Relaxed structures: Fm-3m KBr(100) on P21 HfZrO4(001) [ferroelectric hafnia (100)]

5 cells of KBr(100) on 4 of HfZrO4(001), with [031] along [100]; the film is strained by −2.2% and −2.6% in the plane and +0.5% along its normal. The learned potential PET-MAD placed the film on the substrate, for up to three pairs of terminations. DFT then relaxed up to 6 Å on each side of the interface, with the rest of the substrate held and the rest of the film rigid, and the same atoms of each slab alone.

The interface (30 Br, 32 Hf, 30 K, 128 O and 32 Zr atoms), relaxed in r2SCAN+rVV10:
252
Lattice="10.0787 0 0 0 10.1206 0 0 0 53.76" pbc="T T F"
O 5.006 1.251 7.04
O 10.046 1.251 7.04
O 5.006 6.311 7.04
O 10.046 6.311 7.04
O 2.551 3.938 7.214
O 7.59 3.938 7.214
O 2.551 8.998 7.214
O 7.59 8.998 7.214
Zr 3.819 2.526 7.997
Zr 8.859 2.526 7.997
Zr 3.819 7.587 7.997
Zr 8.859 7.587 7.997
Zr 1.22 0.051 8.148
Zr 6.26 0.051 8.148
Zr 1.22 5.111 8.148
Zr 6.26 5.111 8.148
O 2.286 1.614 8.85
O 7.326 1.614 8.85
O 2.286 6.674 8.85
O 7.326 6.674 8.85
O 4.958 3.786 9.12
O 9.998 3.786 9.12
O 4.958 8.847 9.12
O 9.998 8.847 9.12
O 4.916 1.265 9.644
O 9.955 1.265 9.644
O 4.916 6.325 9.644
O 9.955 6.325 9.644
O 2.312 4.186 9.968
O 7.351 4.186 9.968
O 2.312 9.246 9.968
O 7.351 9.246 9.968
Hf 1.201 2.529 10.575
Hf 6.24 2.529 10.575
Hf 1.201 7.589 10.575
Hf 6.24 7.589 10.575
Hf 3.86 0.02 10.892
Hf 8.899 0.02 10.892
Hf 3.86 5.081 10.892
Hf 8.899 5.081 10.892
O 2.828 1.747 11.469
O 7.867 1.747 11.469
O 2.828 6.807 11.469
O 7.867 6.807 11.469
O 0.189 3.791 11.878
O 5.228 3.791 11.878
O 0.189 8.852 11.878
O 5.228 8.852 11.878
O 0.182 1.266 12.195
O 5.221 1.266 12.195
O 0.182 6.327 12.195
O 5.221 6.327 12.195
O 2.894 4.362 12.681
O 7.934 4.362 12.681
O 2.894 9.422 12.681
O 7.934 9.422 12.681
Zr 3.859 2.51 13.211
Zr 8.898 2.51 13.211
Zr 3.859 7.57 13.211
Zr 8.898 7.57 13.211
Zr 1.175 5.04 13.542
Zr 6.215 5.04 13.542
Zr 1.175 10.1 13.542
Zr 6.215 10.1 13.542
O 2.14 1.832 14.072
O 7.179 1.832 14.072
O 2.14 6.892 14.072
O 7.179 6.892 14.072
O 4.842 3.784 14.615
O 9.881 3.784 14.615
O 4.842 8.844 14.615
O 9.881 8.844 14.615
O 4.833 1.252 14.785
O 9.872 1.252 14.785
O 4.833 6.313 14.785
O 9.872 6.313 14.785
O 2.173 4.335 15.31
O 7.212 4.335 15.31
O 2.173 9.395 15.31
O 7.212 9.395 15.31
Hf 1.164 2.516 15.832
Hf 6.203 2.516 15.832
Hf 1.164 7.576 15.832
Hf 6.203 7.576 15.832
Hf 3.871 5.046 16.168
Hf 8.91 5.046 16.168
Hf 3.871 10.106 16.168
Hf 8.91 10.106 16.168
O 2.862 1.805 16.69
O 7.901 1.805 16.69
O 2.862 6.865 16.69
O 7.901 6.865 16.69
O 0.202 3.782 17.215
O 5.241 3.782 17.215
O 0.202 8.843 17.215
O 5.241 8.843 17.215
O 0.193 1.254 17.385
O 5.232 1.254 17.385
O 0.193 6.314 17.385
O 5.232 6.314 17.385
O 2.895 4.362 17.928
O 7.935 4.362 17.928
O 2.895 9.422 17.928
O 7.935 9.422 17.928
Zr 3.86 2.51 18.458
Zr 8.899 2.51 18.458
Zr 3.86 7.57 18.458
Zr 8.899 7.57 18.458
Zr 1.176 5.04 18.788
Zr 6.216 5.04 18.788
Zr 1.176 10.1 18.788
Zr 6.216 10.1 18.788
O 2.141 1.832 19.319
O 7.18 1.832 19.319
O 2.141 6.892 19.319
O 7.18 6.892 19.319
O 4.843 3.784 19.862
O 9.882 3.784 19.862
O 4.843 8.844 19.862
O 9.882 8.844 19.862
O 4.834 1.252 20.032
O 9.873 1.252 20.032
O 4.834 6.313 20.032
O 9.873 6.313 20.032
O 2.174 4.335 20.557
O 7.213 4.335 20.557
O 2.174 9.395 20.557
O 7.213 9.395 20.557
Hf 1.165 2.516 21.079
Hf 6.204 2.516 21.079
Hf 1.165 7.576 21.079
Hf 6.204 7.576 21.079
Hf 3.872 5.046 21.415
Hf 8.912 5.046 21.415
Hf 3.872 10.106 21.415
Hf 8.912 10.106 21.415
O 2.863 1.805 21.936
O 7.902 1.805 21.936
O 2.863 6.865 21.936
O 7.902 6.865 21.936
O 0.203 3.805 22.404
O 5.214 3.779 22.392
O 5.217 8.847 22.384
O 0.211 8.87 22.409
O 5.219 1.228 22.746
O 0.171 1.274 22.713
O 0.173 6.339 22.73
O 5.221 6.294 22.762
O 7.87 4.256 23.129
O 7.886 9.33 23.128
O 2.901 4.346 23.193
O 2.911 9.421 23.2
Zr 3.841 2.527 23.718
Zr 3.841 7.609 23.701
Zr 8.872 2.545 23.751
Zr 8.879 7.619 23.776
Zr 1.251 0.089 24.032
Zr 1.257 5.133 24.046
Zr 6.218 4.947 24.07
Zr 6.217 10.01 24.056
O 7.331 1.538 24.664
O 2.217 1.821 24.659
O 7.417 6.523 24.729
O 2.271 6.857 24.681
O 5.055 3.531 24.946
O 10.005 3.875 24.93
O 5.146 8.512 24.912
O 10.066 8.918 24.953
O 9.964 1.343 25.476
O 10.009 6.418 25.494
O 4.917 0.984 25.682
O 7.371 3.966 25.748
O 7.484 8.977 25.689
O 4.982 6.048 25.769
O 2.364 4.263 25.907
O 2.45 9.279 25.895
Hf 6.255 2.421 26.434
Hf 1.154 2.736 26.44
Hf 1.243 7.731 26.445
Hf 8.793 5.118 26.469
Hf 6.268 7.549 26.483
Hf 8.875 10.103 26.508
Hf 3.721 0.071 27.04
Hf 3.818 5.053 27.011
O 7.616 1.258 27.367
O 2.419 1.605 27.444
O 9.889 3.858 27.51
O 7.625 6.391 27.457
O 2.407 6.527 27.496
O 4.922 3.417 27.57
O 5.179 8.831 27.561
O 0.037 8.973 27.551
Br 4.889 5.873 29.489
Br 3.087 9.758 29.778
K 10.051 0.675 30.128
K 4.099 2.725 30.133
K 8.181 4.734 30.085
K 6.136 8.877 30.149
K 1.889 6.752 30.198
Br 7.043 1.792 30.536
Br 1.171 3.683 30.464
Br 9.026 7.761 30.529
Br 0.034 0.686 33.53
Br 4.043 2.724 33.524
Br 8.043 4.751 33.526
Br 2.06 6.8 33.515
Br 6.002 8.764 33.5
K 3.029 9.835 33.529
K 7.079 1.691 33.642
K 0.999 3.745 33.603
K 5.045 5.734 33.551
K 9.067 7.78 33.641
K 0.002 0.697 36.846
Br 7.057 1.709 36.846
K 4.034 2.721 36.846
Br 1.01 3.733 36.846
K 8.065 4.745 36.846
Br 5.042 5.758 36.846
K 2.018 6.77 36.846
Br 9.073 7.782 36.846
K 6.05 8.794 36.846
Br 3.026 9.806 36.846
Br 0.002 0.697 40.136
K 7.057 1.709 40.136
Br 4.034 2.721 40.136
K 1.01 3.733 40.136
Br 8.065 4.745 40.136
K 5.042 5.758 40.136
Br 2.018 6.77 40.136
K 9.073 7.782 40.136
Br 6.05 8.794 40.136
K 3.026 9.806 40.136
K 0.012 0.698 43.427
Br 7.066 1.71 43.417
K 4.044 2.723 43.427
Br 1.019 3.734 43.417
K 8.075 4.747 43.427
Br 5.05 5.758 43.417
K 2.028 6.771 43.427
Br 9.082 7.782 43.417
K 6.06 8.795 43.427
Br 3.034 9.806 43.417
Br 0.006 0.693 46.721
K 7.062 1.704 46.693
Br 4.038 2.717 46.721
K 1.015 3.728 46.693
Br 8.069 4.741 46.721
K 5.047 5.753 46.693
Br 2.022 6.765 46.721
K 9.078 7.777 46.693
Br 6.054 8.789 46.721
K 3.031 9.801 46.693

The strained slab of Fm-3m KBr(100) alone (30 Br and 30 K atoms), relaxed in r2SCAN+rVV10:
60
Lattice="10.0787 0 0 0 10.1206 0 0 0 30.24" pbc="T T F"
K 10.07 0.692 6.937
Br 7.044 1.699 6.905
K 4.021 2.716 6.917
Br 0.997 3.731 6.9
K 8.052 4.738 6.926
Br 5.023 5.751 6.885
K 2.007 6.765 6.936
Br 9.062 7.776 6.91
K 6.033 8.783 6.925
Br 3.015 9.8 6.895
Br 10.066 0.692 10.207
K 7.043 1.702 10.2
Br 4.017 2.717 10.195
K 0.994 3.73 10.196
Br 8.049 4.739 10.202
K 5.028 5.75 10.181
Br 2.003 6.765 10.204
K 9.057 7.776 10.203
Br 6.032 8.787 10.2
K 3.01 9.803 10.184
K 10.059 0.697 13.48
Br 7.035 1.71 13.48
K 4.012 2.721 13.48
Br 0.988 3.734 13.48
K 8.043 4.746 13.48
Br 5.02 5.758 13.48
K 1.996 6.77 13.48
Br 9.051 7.782 13.48
K 6.028 8.794 13.48
Br 3.004 9.806 13.48
Br 10.059 0.697 16.771
K 7.035 1.71 16.771
Br 4.012 2.721 16.771
K 0.988 3.734 16.771
Br 8.043 4.746 16.771
K 5.02 5.758 16.771
Br 1.996 6.77 16.771
K 9.051 7.782 16.771
Br 6.028 8.794 16.771
K 3.004 9.806 16.771
K 10.069 0.699 20.061
Br 7.044 1.71 20.052
K 4.022 2.723 20.061
Br 0.997 3.734 20.052
K 8.053 4.747 20.061
Br 5.028 5.758 20.052
K 2.006 6.771 20.061
Br 9.06 7.782 20.052
K 6.038 8.795 20.061
Br 3.013 9.806 20.052
K 7.04 1.704 23.327
K 0.993 3.729 23.327
K 5.025 5.753 23.327
K 9.056 7.777 23.327
K 3.009 9.801 23.327
Br 10.063 0.693 23.355
Br 4.016 2.717 23.355
Br 8.048 4.741 23.355
Br 2 6.765 23.355
Br 6.032 8.789 23.355

The interface (30 Br, 32 Hf, 30 K, 128 O and 32 Zr atoms), relaxed in r2SCAN+rVV10:
252
Lattice="10.0787 0 0 0 10.1206 0 0 0 53.76" pbc="T T F"
O 0.007 1.216 7.028
O 5.047 1.216 7.028
O 0.007 6.276 7.028
O 5.047 6.276 7.028
O 2.485 3.902 7.218
O 7.525 3.902 7.218
O 2.485 8.962 7.218
O 7.525 8.962 7.218
Hf 1.207 2.496 7.957
Hf 6.246 2.496 7.957
Hf 1.207 7.556 7.957
Hf 6.246 7.556 7.957
Hf 3.809 0.032 8.139
Hf 8.849 0.032 8.139
Hf 3.809 5.092 8.139
Hf 8.849 5.092 8.139
O 2.71 1.572 8.824
O 7.749 1.572 8.824
O 2.71 6.633 8.824
O 7.749 6.633 8.824
O 0.101 3.769 9.065
O 5.141 3.769 9.065
O 0.101 8.83 9.065
O 5.141 8.83 9.065
O 0.096 1.246 9.611
O 5.136 1.246 9.611
O 0.096 6.306 9.611
O 5.136 6.306 9.611
O 2.776 4.206 9.953
O 7.816 4.206 9.953
O 2.776 9.267 9.953
O 7.816 9.267 9.953
Zr 3.832 2.51 10.568
Zr 8.871 2.51 10.568
Zr 3.832 7.57 10.568
Zr 8.871 7.57 10.568
Zr 1.189 0.005 10.859
Zr 6.229 0.005 10.859
Zr 1.189 5.065 10.859
Zr 6.229 5.065 10.859
O 2.172 1.769 11.449
O 7.212 1.769 11.449
O 2.172 6.83 11.449
O 7.212 6.83 11.449
O 4.861 3.786 11.883
O 9.9 3.786 11.883
O 4.861 8.846 11.883
O 9.9 8.846 11.883
O 4.843 1.26 12.187
O 9.882 1.26 12.187
O 4.843 6.321 12.187
O 9.882 6.321 12.187
O 2.172 4.335 12.665
O 7.211 4.335 12.665
O 2.172 9.395 12.665
O 7.211 9.395 12.665
Hf 1.163 2.516 13.187
Hf 6.202 2.516 13.187
Hf 1.163 7.576 13.187
Hf 6.202 7.576 13.187
Hf 3.87 5.046 13.523
Hf 8.909 5.046 13.523
Hf 3.87 10.106 13.523
Hf 8.909 10.106 13.523
O 2.861 1.805 14.045
O 7.9 1.805 14.045
O 2.861 6.865 14.045
O 7.9 6.865 14.045
O 0.201 3.782 14.57
O 5.24 3.782 14.57
O 0.201 8.843 14.57
O 5.24 8.843 14.57
O 0.192 1.254 14.74
O 5.231 1.254 14.74
O 0.192 6.314 14.74
O 5.231 6.314 14.74
O 2.894 4.362 15.283
O 7.934 4.362 15.283
O 2.894 9.422 15.283
O 7.934 9.422 15.283
Zr 3.859 2.51 15.813
Zr 8.898 2.51 15.813
Zr 3.859 7.57 15.813
Zr 8.898 7.57 15.813
Zr 1.175 5.04 16.143
Zr 6.215 5.04 16.143
Zr 1.175 10.1 16.143
Zr 6.215 10.1 16.143
O 2.14 1.832 16.674
O 7.179 1.832 16.674
O 2.14 6.892 16.674
O 7.179 6.892 16.674
O 4.842 3.784 17.217
O 9.881 3.784 17.217
O 4.842 8.844 17.217
O 9.881 8.844 17.217
O 4.833 1.252 17.386
O 9.872 1.252 17.386
O 4.833 6.313 17.386
O 9.872 6.313 17.386
O 2.173 4.335 17.912
O 7.212 4.335 17.912
O 2.173 9.395 17.912
O 7.212 9.395 17.912
Hf 1.164 2.516 18.434
Hf 6.203 2.516 18.434
Hf 1.164 7.576 18.434
Hf 6.203 7.576 18.434
Hf 3.871 5.046 18.769
Hf 8.91 5.046 18.769
Hf 3.871 10.106 18.769
Hf 8.91 10.106 18.769
O 2.862 1.805 19.291
O 7.901 1.805 19.291
O 2.862 6.865 19.291
O 7.901 6.865 19.291
O 0.202 3.782 19.817
O 5.241 3.782 19.817
O 0.202 8.843 19.817
O 5.241 8.843 19.817
O 0.193 1.254 19.987
O 5.232 1.254 19.987
O 0.193 6.314 19.987
O 5.232 6.314 19.987
O 2.895 4.362 20.529
O 7.935 4.362 20.529
O 2.895 9.422 20.529
O 7.935 9.422 20.529
Zr 3.86 2.51 21.06
Zr 8.899 2.51 21.06
Zr 3.86 7.57 21.06
Zr 8.899 7.57 21.06
Zr 1.176 5.04 21.39
Zr 6.216 5.04 21.39
Zr 1.176 10.1 21.39
Zr 6.216 10.1 21.39
O 2.141 1.832 21.921
O 7.18 1.832 21.921
O 2.141 6.892 21.921
O 7.18 6.892 21.921
O 4.87 3.794 22.405
O 9.908 3.79 22.418
O 4.854 8.854 22.387
O 9.894 8.86 22.381
O 4.814 1.273 22.709
O 9.87 1.251 22.691
O 4.837 6.32 22.687
O 9.879 6.317 22.746
O 7.304 4.248 23.138
O 2.231 4.279 23.151
O 2.186 9.375 23.154
O 7.239 9.353 23.152
Hf 1.142 2.533 23.707
Hf 6.219 2.545 23.687
Hf 1.169 7.618 23.676
Hf 6.17 7.623 23.689
Hf 3.83 5.101 24.035
Hf 8.889 10.1 24.034
Hf 3.768 0.109 24.063
Hf 8.918 5.036 24.066
O 7.823 1.72 24.625
O 7.622 6.553 24.648
O 2.739 6.807 24.59
O 2.614 1.661 24.779
O 5.287 3.929 24.908
O 0.017 8.726 24.888
O 5.128 8.972 24.915
O 0.266 3.855 24.979
O 0.103 1.239 25.402
O 5.185 1.394 25.413
O 5.101 6.476 25.373
O 0.093 6.297 25.622
O 7.84 9.229 25.786
O 2.684 9.38 25.836
O 8.024 4.21 25.897
O 2.911 4.273 25.862
Zr 6.603 5.536 26.407
Zr 3.706 7.691 26.378
Zr 8.772 2.429 26.453
Zr 6.173 10.04 26.522
Zr 4.32 2.999 26.574
Zr 9.226 7.928 26.617
Zr 1.598 0.641 26.744
Zr 1.185 4.933 26.699
O 7.317 1.383 27.361
O 2.522 6.481 27.353
O 7.585 6.916 27.387
O 3.128 1.723 27.529
O 0.355 3.159 27.472
O 5.54 4.255 27.546
O 4.95 8.832 27.519
O 0.196 9.42 27.497
Br 10.064 6.174 29.03
K 3.055 7.334 30.044
K 6.786 5.377 30.075
K 8.976 9.579 30.092
Br 1.937 0.18 30.168
K 4.933 1.287 30.197
K 0.869 3.173 30.212
Br 3.757 4.282 30.35
Br 7.941 2.469 30.421
Br 6.099 8.424 30.523
Br 2.879 7.382 33.447
K 1.92 0.31 33.502
Br 4.917 1.321 33.546
Br 0.887 3.355 33.523
K 3.932 4.358 33.548
Br 6.967 5.374 33.491
Br 9 9.395 33.477
K 7.94 2.317 33.584
K 9.962 6.372 33.596
K 5.934 8.406 33.623
Br 1.906 0.306 36.824
K 4.93 1.318 36.824
Br 7.954 2.33 36.824
K 0.898 3.342 36.824
Br 3.922 4.354 36.824
K 6.946 5.366 36.824
Br 9.969 6.378 36.824
K 2.914 7.39 36.824
Br 5.938 8.402 36.824
K 8.961 9.414 36.824
K 1.906 0.306 40.114
Br 4.93 1.318 40.114
K 7.954 2.33 40.114
Br 0.898 3.342 40.114
K 3.922 4.354 40.114
Br 6.946 5.366 40.114
K 9.969 6.378 40.114
Br 2.914 7.39 40.114
K 5.938 8.402 40.114
Br 8.961 9.414 40.114
Br 1.915 0.306 43.395
K 4.94 1.317 43.405
Br 7.962 2.33 43.395
K 0.908 3.341 43.405
Br 3.931 4.354 43.395
K 6.956 5.365 43.405
Br 9.978 6.378 43.395
K 2.924 7.389 43.405
Br 5.947 8.402 43.395
K 8.972 9.413 43.405
K 1.911 0.311 46.67
Br 4.934 1.322 46.699
K 7.959 2.335 46.67
Br 0.903 3.346 46.699
K 3.927 4.359 46.67
Br 6.95 5.371 46.699
K 9.974 6.383 46.67
Br 2.918 7.395 46.699
K 5.943 8.407 46.67
Br 8.966 9.419 46.699
